Relaxed point defects in Al4Sb3As (P-43m)

Each is one defect in a periodic cell, named by the atoms that it adds and removes. Nearby atoms may have rearranged, and its site needn't be the most stable one. Unless it was free, the lattice is the bulk crystal's, which may come from another functional.

V in place of one Al atom (Al23As6Sb18V, charge +1, atomic moments summing to 1.3 μB), relaxed in HSE06:
48
Lattice="-6.0352 -6.0352 6.0352 -6.0352 6.0352 6.0352 -6.0352 0 -12.0705" pbc="T T T"
Sb -9.054 -0.005 -9.034
Al -7.479 1.438 -7.48
Sb -9.064 -3.015 -5.974
As -12.069 0.028 -6.031
As -6.034 0.011 -6.022
Sb -9.041 3.02 -6.041
V -10.677 -4.647 -4.649
Al -10.616 1.464 -4.574
Al -4.597 1.475 -4.572
Al -7.469 -1.42 -4.545
Sb -12.004 -3.024 -3.028
Sb -15.071 -0.013 -3.015
Sb -9.05 0.023 -3.007
Sb -3.035 0.001 -3.026
Sb -12.087 3.02 -3
Al -10.58 -1.424 -1.42
Al -4.587 -1.442 -1.445
Al -13.522 1.434 -1.435
Al -7.477 1.47 -1.444
Al -10.646 4.598 -1.447
Sb -9.046 -3.009 0.025
As -12.058 0.013 0.009
As -6.037 0.007 -0.002
Sb -9.049 3.043 -0.012
Al -13.521 -1.434 1.432
Al -7.491 4.598 1.449
Al -1.484 -1.478 1.468
Al -7.472 -1.442 1.46
Al -4.588 1.445 1.454
Al -10.599 1.466 1.451
Sb -12.082 -2.984 3.028
Sb -6.029 -3.022 3.021
Sb -9.044 0.006 3.018
Sb -15.091 0.061 3.027
Sb -12.057 3.022 3.016
Sb -6.047 3.016 3.003
Al -7.515 -4.57 4.559
Al -10.605 -1.442 4.591
Al -4.614 -1.447 4.604
Al -13.488 1.493 4.623
Al -7.491 1.464 4.583
Al -4.572 4.555 4.56
Sb -9.052 -3.02 6.047
As -12.066 -0.002 6.041
Sb -9.068 3.013 6.033
As -6.079 5.988 5.991
Al -7.466 -1.449 7.462
Al -10.613 1.446 7.492

V in place of one Al atom (Al23As6Sb18V, charge -1, atomic moments summing to 2.5 μB), relaxed in HSE06:
48
Lattice="-6.0352 -6.0352 6.0352 -6.0352 6.0352 6.0352 -6.0352 0 -12.0705" pbc="T T T"
Sb -9.041 0.013 -9.052
Al -7.457 1.515 -7.516
Al -10.562 -1.457 -7.445
As -6.026 0.034 -6.062
As -12.059 -0.003 -6.022
Sb -9.044 3.033 -6.025
Sb -9.033 -2.995 -5.95
V -10.734 -4.736 -4.737
Al -7.458 -1.413 -4.601
Al -10.608 1.463 -4.579
Al -4.587 1.473 -4.616
Al -13.479 -1.46 -4.525
Sb -3.049 0.002 -3.058
Sb -11.972 -3.012 -3.023
Sb -6.04 -3.003 -3.01
Sb -15.072 0.009 -2.987
Sb -9.039 0.009 -3.01
Sb -12.058 3.029 -3.015
Al -4.576 -1.459 -1.455
Al -7.481 1.467 -1.452
Al -10.584 4.625 -1.476
Al -10.625 -1.426 -1.435
Al -13.526 1.51 -1.41
Sb -9.031 -2.992 0.004
As -12.071 0.023 0.021
As -6.03 -0.005 -0.01
Sb -9.066 3.017 -0.002
Al -4.569 1.433 1.429
Al -7.494 4.57 1.449
Al -7.467 -1.45 1.469
Al -13.537 -1.41 1.492
Al -10.621 1.462 1.469
Sb -12.059 -3.009 3.014
Sb -6.016 -3.007 3.047
Sb -9.046 0.001 3.03
Sb -15.071 0.082 3.034
Sb -6.035 2.977 2.984
Al -7.529 -4.593 4.543
Al -4.596 4.54 4.548
Al -10.608 -1.457 4.601
Al -13.5 1.448 4.609
Al -7.474 1.445 4.6
As -6.204 5.877 5.881
Sb -9.089 2.975 6.043
Sb -9.027 -3.007 6.052
As -12.063 -0.009 6.061
Al -10.627 1.428 7.521
Al -7.531 4.536 7.482

V in place of one Al atom (Al23As6Sb18V, charge +2), relaxed in HSE06:
48
Lattice="-6.0352 -6.0352 6.0352 -6.0352 6.0352 6.0352 -6.0352 0 -12.0705" pbc="T T T"
Sb -9.061 -0.026 -9.028
Al -7.487 1.405 -7.479
As -6.035 0.005 -6.023
Sb -9.032 3.015 -6.05
Sb -9.098 -3.065 -5.94
V -10.659 -4.644 -4.643
Al -10.618 1.457 -4.584
Al -4.601 1.469 -4.558
Al -7.458 -1.427 -4.528
Sb -11.951 -3.075 -3.071
Sb -15.063 -0.027 -3.028
Sb -9.048 0.024 -3.02
Sb -3.03 -0.002 -3.015
Sb -12.089 3.017 -3.003
Al -13.511 1.402 -1.453
Al -10.547 -1.427 -1.419
Al -4.591 -1.44 -1.443
Al -7.474 1.467 -1.442
Al -10.667 4.591 -1.448
Sb -9.05 -3.033 0.023
As -12.047 0 -0.006
As -6.039 0.004 0
Sb -9.04 3.058 -0.027
Al -13.508 -1.444 1.407
Al -10.584 1.465 1.431
Al -7.489 4.607 1.449
Al -1.484 -1.48 1.475
Al -7.475 -1.443 1.453
Al -4.601 1.442 1.469
Sb -12.088 -2.98 3.03
Sb -6.034 -3.038 3.007
Sb -9.044 0.003 3.01
Sb -15.128 0.099 2.979
Sb -12.041 3.009 3.007
Sb -6.054 3.027 3.01
Al -7.516 -4.559 4.565
Al -4.652 -1.456 4.593
Al -10.605 -1.439 4.585
Al -13.47 1.501 4.624
Al -7.496 1.464 4.575
Al -4.556 4.555 4.557
Sb -9.067 -3.031 6.047
As -12.063 -0.004 6.036
As -6.038 0.022 6.037
Sb -9.061 3.021 6.025
As -6.042 6.018 6.023
Al -7.47 -1.461 7.433
Al -10.602 1.444 7.478

V in place of one Al atom (Al23As6Sb18V, charge -2, atomic moments summing to 2.9 μB), relaxed in HSE06:
48
Lattice="-6.0352 -6.0352 6.0352 -6.0352 6.0352 6.0352 -6.0352 0 -12.0705" pbc="T T T"
Sb -9.028 0.02 -9.059
Al -10.543 -1.457 -7.45
Al -7.457 1.526 -7.515
As -6.021 0.04 -6.066
Sb -9.028 -2.999 -5.963
As -12.057 -0.014 -6.023
Sb -9.052 3.036 -6.021
V -10.747 -4.684 -4.736
Al -7.463 -1.413 -4.623
Al -10.615 1.471 -4.584
Al -4.58 1.468 -4.617
Al -13.483 -1.462 -4.513
Sb -3.04 -0.002 -3.056
Sb -11.99 -3.009 -3.006
Sb -6.051 -3.002 -3.009
Sb -15.074 0.014 -2.979
Sb -9.048 -0.001 -3.017
Sb -12.057 3.033 -3.019
Al -4.57 -1.473 -1.459
Al -7.487 1.455 -1.457
Al -10.58 4.64 -1.49
Al -10.648 -1.422 -1.43
Al -13.532 1.52 -1.406
Sb -9.03 -2.993 -0.005
As -12.081 0.031 0.03
As -6.028 -0.013 -0.016
Sb -9.073 3.009 -0.004
Al -4.565 1.428 1.421
Al -7.469 -1.456 1.468
Al -13.557 -1.398 1.5
Al -10.627 1.462 1.475
Al -7.492 4.547 1.452
Sb -12.063 -3.016 3.01
Sb -9.048 -0.001 3.033
Sb -15.089 0.092 3.02
Sb -6.021 2.968 2.984
Sb -6.016 -3.008 3.05
Al -7.506 -4.612 4.559
Al -10.611 -1.469 4.601
Al -13.507 1.422 4.603
Al -7.469 1.444 4.603
Al -4.6 4.56 4.567
As -6.167 5.893 5.901
Sb -9.021 -3.014 6.045
As -12.061 -0.022 6.067
Sb -9.083 2.971 6.053
Al -10.628 1.424 7.522
Al -7.505 4.559 7.47
